Relaxed structures from a DFT study of As on Zr's site in ZrO2 (P21/c)

They can include metastable forms and reference structures, such as a clean host or a free molecule. Learned potentials proposed many of the starting structures, and made any amorphous part.

A periodic cell (AsO192Zr95, charge +1), relaxed in r2SCAN:
288
Lattice="12.0494 0 -10.5175 -14.5882 -5.2251 -5.2588 -8.5635 10.4501 -10.5175" pbc="T T T"
Zr -10.197 5.442 -24.765
O -6.603 6.548 -23.871
O -11.299 3.878 -23.531
O -9.431 6.117 -22.865
O -4.276 6.129 -22.897
Zr -12.876 5.005 -22.556
Zr -7.72 4.993 -22.572
Zr -5.468 7.62 -22.154
O -8.916 3.499 -21.839
O -7.056 1.272 -21.152
O -7.045 6.497 -21.19
O -1.901 6.488 -21.147
O -11.753 3.954 -20.893
O -6.579 3.953 -20.928
O -1.425 9.179 -20.915
O -9.882 1.732 -20.22
O -4.718 1.73 -20.232
O -9.881 6.95 -20.226
O -4.719 6.946 -20.247
O 0.428 6.952 -20.213
Zr -8.156 2.833 -19.932
Zr -2.989 2.818 -19.931
Zr -13.35 2.871 -19.899
Zr -2.999 8.052 -19.932
Zr 2.157 8.053 -19.921
Zr -5.909 0.224 -19.509
Zr -11.081 5.448 -19.501
Zr -5.909 5.441 -19.522
Zr -0.758 5.436 -19.499
Zr -16.295 5.481 -19.538
O -9.365 4.336 -19.21
O -4.185 4.334 -19.224
O 0.958 9.555 -19.199
O -14.563 4.397 -19.127
O -7.488 1.344 -18.523
O -2.299 1.325 -18.527
O -12.676 6.573 -18.51
O -7.494 6.56 -18.542
O -2.336 6.562 -18.524
O 2.813 6.556 -18.514
O -7.015 -1.335 -18.287
O -17.334 3.837 -18.3
O -12.226 3.918 -18.256
O -7.02 3.88 -18.296
O -1.857 3.867 -18.286
O -1.863 9.101 -18.291
O 0.026 0.839 -17.576
O -10.33 0.888 -17.59
O -5.147 0.886 -17.603
O -10.329 6.11 -17.595
O -5.158 6.104 -17.618
O -0.009 6.103 -17.577
O 5.135 6.097 -17.586
O -15.7 6.343 -17.535
Zr -18.882 5.022 -17.367
Zr -8.599 -0.214 -17.304
Zr -3.427 -0.226 -17.307
Zr -13.794 5.047 -17.272
Zr -8.595 5 -17.308
Zr -3.436 4.995 -17.309
Zr 1.718 4.999 -17.295
Zr -11.521 2.406 -16.879
Zr -6.353 2.388 -16.883
Zr -1.18 2.37 -16.882
Zr -11.514 7.615 -16.887
Zr -6.359 7.605 -16.892
Zr -1.207 7.619 -16.875
Zr 3.945 7.611 -16.864
O -4.622 -1.726 -16.585
O -9.798 3.502 -16.585
O -4.632 3.495 -16.586
O 0.539 3.472 -16.589
O -14.986 3.561 -16.563
O -4.643 8.715 -16.594
O 0.495 8.754 -16.545
O -2.758 -3.956 -15.889
O 2.387 1.222 -15.875
O -13.104 1.289 -15.892
O -7.937 1.272 -15.896
O -2.766 1.26 -15.899
O -13.121 6.519 -15.885
O -7.948 6.491 -15.904
O -2.774 6.488 -15.901
O 2.361 6.497 -15.879
O -7.454 -1.267 -15.652
O -2.286 -1.279 -15.656
O -2.294 3.947 -15.663
O 2.858 3.946 -15.655
O -17.797 4.023 -15.672
O -12.635 3.982 -15.665
O -7.459 3.951 -15.665
O -7.472 9.166 -15.668
O -2.328 9.193 -15.666
O -5.585 -3.503 -14.978
O -0.389 -3.538 -14.99
O -10.773 1.747 -14.962
O -5.597 1.719 -14.976
O -0.442 1.73 -14.958
O 4.714 1.738 -14.954
O -15.922 1.766 -14.955
O -5.598 6.914 -15
O -10.784 6.967 -14.962
O -15.931 7.051 -15.019
O -0.468 6.984 -14.943
Zr -9.033 -2.388 -14.669
Zr -3.873 -2.39 -14.671
Zr 1.288 -2.38 -14.68
Zr -19.345 2.839 -14.689
Zr -14.184 2.836 -14.67
Zr -9.034 2.829 -14.674
Zr -3.874 2.829 -14.678
Zr 1.279 2.83 -14.665
Zr 6.437 2.846 -14.67
Zr -3.892 8.042 -14.68
Zr -9.041 8.052 -14.674
Zr -1.635 0.216 -14.251
Zr -17.078 5.432 -14.28
Zr -6.797 5.439 -14.257
Zr -1.644 5.439 -14.256
Zr -11.945 0.223 -14.246
Zr -6.795 0.223 -14.247
Zr 3.547 0.227 -14.224
Zr -11.944 5.441 -14.241
Zr 3.505 5.455 -14.246
O -10.22 -0.872 -13.954
O 0.102 -0.888 -13.959
O -10.228 4.346 -13.954
O -15.355 4.388 -13.973
O 0.093 4.355 -13.963
O 5.24 4.355 -13.961
O -5.072 -0.892 -13.948
O -20.537 4.323 -13.942
O -5.077 4.322 -13.95
O -5.152 9.469 -13.938
O -3.205 -3.884 -13.263
O -8.371 1.344 -13.267
O -3.209 1.34 -13.269
O 1.951 1.348 -13.254
O -13.52 1.352 -13.261
O 7.098 1.352 -13.264
O -3.224 6.543 -13.274
O -13.524 6.58 -13.256
O -8.373 6.563 -13.271
O 1.933 6.593 -13.259
O -13.048 -1.34 -13.033
O -7.899 -1.336 -13.008
O -2.732 -1.344 -13.03
O 2.423 -1.345 -13.035
O -18.175 3.889 -13.048
O -13.049 3.884 -13.025
O -7.898 3.88 -13.031
O -2.733 3.877 -13.034
O 2.415 3.892 -13.026
O -7.916 9.102 -13.027
O -6.02 -4.325 -12.355
O -16.342 0.88 -12.335
O -11.196 0.87 -12.324
O -6.033 0.889 -12.341
O -0.881 0.875 -12.335
O 4.277 0.881 -12.32
O 9.427 0.89 -12.342
O -11.197 6.097 -12.327
O -6.038 6.106 -12.347
O -0.886 6.119 -12.331
Zr -4.316 5.003 -12.051
Zr -14.614 -0.216 -12.04
Zr -9.48 -0.236 -12.017
Zr -4.308 -0.217 -12.045
Zr 0.847 -0.218 -12.039
Zr 6.009 -0.212 -12.028
Zr -14.614 5.007 -12.032
Zr -9.464 5.004 -12.035
Zr 0.84 5.012 -12.043
Zr -7.214 -2.829 -11.636
Zr -2.071 -2.833 -11.619
Zr -17.532 2.392 -11.626
Zr -12.378 2.39 -11.614
Zr -7.232 2.395 -11.637
Zr -2.07 2.391 -11.625
Zr 3.077 2.402 -11.614
Zr 8.236 2.403 -11.62
Zr -12.369 7.616 -11.602
Zr -7.219 7.621 -11.624
Zr -2.083 7.613 -11.634
O -10.654 -1.762 -11.334
O -5.508 -1.708 -11.311
O -0.346 -1.732 -11.332
O 4.814 -1.733 -11.332
O -15.799 3.494 -11.338
O -10.648 3.484 -11.315
O -5.507 3.494 -11.318
O -0.346 3.494 -11.336
O 4.806 3.496 -11.329
O -10.654 8.719 -11.316
O -5.513 8.724 -11.323
O -8.778 -3.939 -10.714
O -3.65 -3.955 -10.63
O -13.938 1.261 -10.628
O -8.792 1.272 -10.642
O -3.649 1.273 -10.634
O 1.501 1.273 -10.633
O 6.667 1.275 -10.64
O -8.803 6.491 -10.632
O -3.647 6.51 -10.643
O -13.459 -1.273 -10.394
O -3.172 -1.271 -10.4
O 1.987 -1.269 -10.409
O -13.469 3.949 -10.394
O -8.321 3.95 -10.395
O -3.172 3.966 -10.404
O 1.98 3.969 -10.401
O -8.326 9.18 -10.391
O -8.341 -1.275 -10.329
O -11.679 -3.502 -9.729
O -6.472 -3.503 -9.723
O -11.608 1.715 -9.695
O -6.464 1.714 -9.713
O -1.327 1.741 -9.703
O 3.829 1.74 -9.703
O -6.471 6.945 -9.707
Zr -9.914 -2.496 -9.412
Zr -15.04 -2.395 -9.416
Zr -4.755 -2.401 -9.418
Zr 0.409 -2.394 -9.425
Zr -9.889 2.813 -9.408
Zr -4.735 2.842 -9.418
Zr 0.4 2.838 -9.415
Zr -12.769 0.195 -8.976
Zr -7.615 0.231 -9.017
Zr -2.511 0.216 -8.995
Zr 2.639 0.22 -8.996
Zr 7.805 0.224 -8.996
Zr -7.66 5.441 -8.99
Zr -2.508 5.455 -8.992
O -16.229 -0.881 -8.701
O -10.98 -0.897 -8.672
O -5.935 -0.893 -8.677
O -0.789 -0.885 -8.708
O 4.368 -0.886 -8.712
O -11.081 4.336 -8.693
O -5.938 4.336 -8.695
O -0.78 4.362 -8.709
O -9.455 -4.144 -8.279
O -9.208 1.255 -8.004
O -4.108 1.331 -7.999
O 1.059 1.342 -8.011
O 6.233 1.342 -8.034
O -4.088 6.57 -8.006
O -13.887 -1.357 -7.77
O -3.612 -1.344 -7.767
O 1.539 -1.349 -7.78
O -8.764 3.839 -7.767
O -3.602 3.878 -7.778
O -8.718 -1.75 -7.546
O -12.059 -4.339 -7.096
O -6.911 0.856 -7.07
O -1.767 0.875 -7.081
O 3.39 0.87 -7.086
Zr -10.293 -0.282 -6.765
Zr -5.186 -0.206 -6.795
Zr -0.038 -0.227 -6.791
Zr 5.118 -0.228 -6.805
Zr -5.183 5.005 -6.784
Zr -13.245 -2.849 -6.362
Zr -2.94 2.396 -6.363
Zr 2.194 2.384 -6.375
Zr -8.097 2.377 -6.348
As -7.974 -2.745 -6.144
O -1.244 -1.728 -6.069
O -6.37 3.478 -6.075
O -1.208 3.491 -6.075
O -11.514 -1.722 -6.035
O -6.474 -1.745 -6.038
O -9.476 -3.801 -5.591
O -4.517 1.273 -5.379
O 0.605 1.258 -5.387
O -4.107 -1.261 -5.154
O -9.062 -1.322 -5.129
O -4.04 3.961 -5.145
O -2.191 1.744 -4.448
Zr -5.564 -2.37 -4.106
Zr -3.374 0.242 -3.73
Zr 1.75 0.197 -3.737
O -6.777 -0.868 -3.423
O -1.67 -0.882 -3.443
O 0.188 1.336 -2.745
O -4.453 -1.336 -2.501
Zr -0.906 -0.221 -1.522

A periodic cell (AsO192Zr95, charge -1), relaxed in r2SCAN:
288
Lattice="12.0494 0 -10.5175 -14.5882 -5.2251 -5.2588 -8.5635 10.4501 -10.5175" pbc="T T T"
Zr -10.197 5.457 -24.766
O -6.632 6.578 -23.716
O -11.301 3.882 -23.541
O -4.269 6.145 -22.9
O -9.464 6.094 -22.828
Zr -12.876 5.007 -22.561
Zr -7.73 5.015 -22.549
Zr -5.492 7.619 -22.131
O -8.912 3.486 -21.843
O -7.064 1.272 -21.153
O -1.903 6.491 -21.152
O -7.067 6.492 -21.123
O -11.739 3.961 -20.912
O -6.583 3.957 -20.917
O -1.425 9.179 -20.919
O -9.891 1.744 -20.213
O -4.734 1.738 -20.226
O -4.721 6.944 -20.23
O -9.893 6.968 -20.205
O 0.427 6.961 -20.218
Zr -13.326 2.847 -19.924
Zr -8.159 2.834 -19.93
Zr -3 2.832 -19.931
Zr -3.003 8.057 -19.936
Zr 2.159 8.063 -19.93
Zr -5.921 0.22 -19.512
Zr -11.072 5.448 -19.508
Zr -5.92 5.444 -19.5
Zr -0.77 5.444 -19.508
Zr -16.268 5.462 -19.522
O -4.194 4.342 -19.214
O -14.505 4.356 -19.19
O -9.341 4.356 -19.219
O 0.963 9.57 -19.22
O -7.499 1.345 -18.523
O -2.353 1.347 -18.519
O -12.646 6.566 -18.516
O -7.498 6.569 -18.508
O -2.346 6.568 -18.524
O 2.809 6.578 -18.521
O -7.019 -1.345 -18.297
O -17.311 3.868 -18.288
O -12.16 3.879 -18.283
O -7.017 3.88 -18.286
O -1.86 3.882 -18.29
O -1.865 9.104 -18.291
O -10.323 0.867 -17.589
O -5.174 0.877 -17.592
O -0.007 0.882 -17.594
O -15.454 6.122 -17.569
O -10.324 6.094 -17.579
O -5.165 6.104 -17.593
O -0.016 6.112 -17.593
O 5.135 6.103 -17.585
Zr -8.592 -0.223 -17.31
Zr -3.442 -0.218 -17.3
Zr -13.712 4.983 -17.292
Zr -8.592 5.003 -17.296
Zr -3.437 5.002 -17.3
Zr 1.713 5.013 -17.302
Zr -18.861 5.059 -17.294
Zr -11.504 2.38 -16.874
Zr -6.354 2.391 -16.878
Zr -1.192 2.381 -16.882
Zr -11.505 7.617 -16.878
Zr -6.357 7.617 -16.872
Zr -1.209 7.619 -16.878
Zr 3.946 7.622 -16.875
O -4.635 -1.734 -16.592
O -14.92 3.484 -16.59
O -9.774 3.479 -16.593
O -4.629 3.489 -16.589
O 0.521 3.505 -16.59
O -4.632 8.717 -16.588
O 0.516 8.725 -16.579
O -2.798 -3.957 -15.893
O -13.08 1.259 -15.892
O -7.932 1.265 -15.895
O -2.777 1.271 -15.893
O 2.374 1.32 -15.91
O -13.059 6.475 -15.877
O -7.936 6.49 -15.886
O -2.777 6.494 -15.895
O 2.368 6.503 -15.892
O -7.453 -1.269 -15.673
O -2.313 -1.264 -15.656
O -17.719 3.911 -15.659
O -12.592 3.943 -15.656
O -7.451 3.953 -15.657
O -2.302 3.958 -15.659
O 2.86 3.973 -15.668
O -18.375 6.374 -15.745
O -7.457 9.179 -15.658
O -2.311 9.189 -15.66
O -5.61 -3.486 -14.965
O -15.901 1.721 -14.965
O -10.752 1.732 -14.959
O -5.604 1.735 -14.961
O -0.449 1.739 -14.96
O 4.703 1.745 -14.964
O -15.853 6.915 -15.046
O -5.601 6.944 -14.968
O -0.455 6.967 -14.96
O -0.49 -3.465 -14.942
O -10.757 6.97 -14.949
Zr -9.029 -2.396 -14.687
Zr -3.875 -2.393 -14.674
Zr 1.307 -2.404 -14.698
Zr -19.337 2.843 -14.684
Zr -14.19 2.834 -14.671
Zr -9.022 2.824 -14.671
Zr -3.869 2.828 -14.673
Zr 1.285 2.831 -14.685
Zr 6.424 2.833 -14.683
Zr -9.025 8.058 -14.666
Zr -3.885 8.065 -14.66
Zr -6.791 0.215 -14.253
Zr 3.498 0.226 -14.264
Zr -1.638 5.444 -14.251
Zr 3.508 5.449 -14.254
Zr -11.948 0.216 -14.25
Zr -1.627 0.212 -14.245
Zr -17.154 5.429 -14.246
Zr -11.927 5.433 -14.244
Zr -6.789 5.44 -14.245
O -10.22 -0.884 -13.969
O -5.063 -0.875 -13.963
O -15.377 4.343 -13.963
O -5.06 4.343 -13.96
O -10.202 4.351 -13.966
O 0.094 4.353 -13.966
O 5.246 4.359 -13.975
O 0.076 -0.887 -13.941
O -20.522 4.356 -13.949
O -5.102 9.525 -13.949
O -3.22 -3.879 -13.26
O -13.521 1.346 -13.264
O -8.365 1.338 -13.266
O -3.216 1.341 -13.26
O 1.935 1.343 -13.266
O 7.092 1.344 -13.273
O -13.504 6.573 -13.256
O -8.361 6.566 -13.261
O -3.217 6.561 -13.262
O 1.937 6.573 -13.262
O -7.886 -1.35 -13.059
O -13.043 -1.342 -13.033
O -2.739 -1.346 -13.026
O 2.424 -1.345 -13.008
O -18.194 3.894 -13.031
O -13.042 3.886 -13.03
O -7.884 3.873 -13.026
O -2.73 3.877 -13.032
O 2.421 3.879 -13.037
O -7.898 9.101 -13.024
O -6.037 -4.354 -12.342
O -16.347 0.881 -12.333
O -11.193 0.874 -12.337
O -6.045 0.865 -12.326
O -0.89 0.874 -12.324
O 4.269 0.87 -12.33
O 9.419 0.877 -12.332
O -11.184 6.096 -12.327
O -6.036 6.097 -12.328
O -0.884 6.095 -12.334
Zr -9.464 -0.233 -12.051
Zr 5.988 -0.22 -12.051
Zr -14.626 5.004 -12.054
Zr -14.617 -0.218 -12.043
Zr -4.31 -0.222 -12.042
Zr 0.838 -0.235 -12.049
Zr -9.451 5.006 -12.039
Zr -4.306 5.001 -12.044
Zr 0.84 5.001 -12.048
Zr -7.226 -2.83 -11.64
Zr -2.08 -2.829 -11.615
Zr -17.537 2.392 -11.621
Zr -12.377 2.389 -11.619
Zr -7.227 2.382 -11.609
Zr -2.076 2.39 -11.619
Zr 3.075 2.385 -11.626
Zr 8.231 2.394 -11.626
Zr -12.366 7.612 -11.605
Zr -7.206 7.63 -11.618
Zr -2.077 7.618 -11.623
O -10.659 -1.73 -11.326
O -5.485 -1.749 -11.339
O -0.35 -1.742 -11.318
O 4.812 -1.734 -11.333
O -15.819 3.507 -11.329
O -10.649 3.49 -11.34
O -5.496 3.48 -11.339
O -0.346 3.484 -11.333
O 4.809 3.482 -11.345
O -10.647 8.715 -11.329
O -5.486 8.722 -11.326
O -8.785 -3.95 -10.685
O -3.652 -3.956 -10.63
O -13.962 1.275 -10.639
O -8.814 1.258 -10.636
O -3.654 1.266 -10.63
O 1.501 1.263 -10.635
O 6.657 1.264 -10.648
O -8.796 6.497 -10.632
O -3.65 6.483 -10.634
O -8.302 -1.279 -10.458
O -13.493 -1.266 -10.407
O -3.17 -1.269 -10.396
O 1.979 -1.274 -10.39
O 1.983 3.949 -10.404
O -13.48 3.956 -10.402
O -8.323 3.959 -10.401
O -3.17 3.953 -10.404
O -8.319 9.187 -10.396
O -11.647 -3.498 -9.717
O -6.482 -3.485 -9.703
O -11.626 1.734 -9.709
O -1.326 1.738 -9.698
O 3.83 1.733 -9.71
O -6.491 1.763 -9.687
O -6.475 6.973 -9.697
Zr -15.049 -2.389 -9.411
Zr -9.886 -2.4 -9.396
Zr -4.758 -2.396 -9.413
Zr 0.405 -2.393 -9.403
Zr -9.9 2.837 -9.413
Zr -4.762 2.83 -9.42
Zr 0.406 2.832 -9.414
Zr -12.812 0.215 -8.98
Zr -7.702 0.185 -8.994
Zr -2.509 0.217 -8.991
Zr 2.639 0.222 -8.992
Zr 7.8 0.219 -8.998
Zr -2.512 5.444 -8.995
Zr -7.665 5.451 -8.991
O -16.248 -0.873 -8.706
O -11.182 -0.942 -8.685
O -5.923 -0.858 -8.716
O -0.782 -0.87 -8.7
O 4.366 -0.884 -8.707
O -0.784 4.346 -8.702
O -11.091 4.352 -8.702
O -5.927 4.371 -8.714
O -9.341 -4.009 -8.149
O -4.097 1.337 -8.001
O 1.064 1.344 -8.005
O 6.224 1.339 -8.03
O -9.237 1.392 -8.005
O -4.083 6.577 -8.005
O -8.843 -1.226 -7.926
O -13.936 -1.344 -7.766
O -3.602 -1.345 -7.768
O 1.544 -1.344 -7.766
O -8.756 3.907 -7.773
O -3.61 3.878 -7.776
O -12.078 -4.358 -7.068
O -1.768 0.873 -7.069
O 3.396 0.879 -7.084
O -6.93 0.827 -7.044
Zr -10.309 -0.264 -6.791
Zr -5.175 -0.196 -6.809
Zr -0.031 -0.217 -6.779
Zr 5.121 -0.22 -6.793
Zr -5.184 5.01 -6.79
Zr -13.252 -2.833 -6.357
Zr -8.106 2.395 -6.374
Zr -2.945 2.402 -6.364
Zr 2.209 2.392 -6.353
As -7.719 -2.925 -6.235
O -6.237 -1.867 -6.105
O -11.546 -1.747 -6.071
O -1.216 -1.741 -6.074
O -6.359 3.478 -6.093
O -1.224 3.494 -6.076
O -4.52 1.271 -5.383
O 0.615 1.269 -5.38
O -4.031 -1.26 -5.126
O -9.304 -1.16 -5.079
O -4.043 3.962 -5.148
O -2.199 1.751 -4.442
Zr -5.54 -2.385 -4.111
Zr -3.368 0.237 -3.731
Zr 1.782 0.219 -3.726
O -6.797 -0.898 -3.474
O -1.65 -0.869 -3.447
O 0.188 1.343 -2.747
O -4.462 -1.341 -2.503
Zr -0.894 -0.216 -1.525
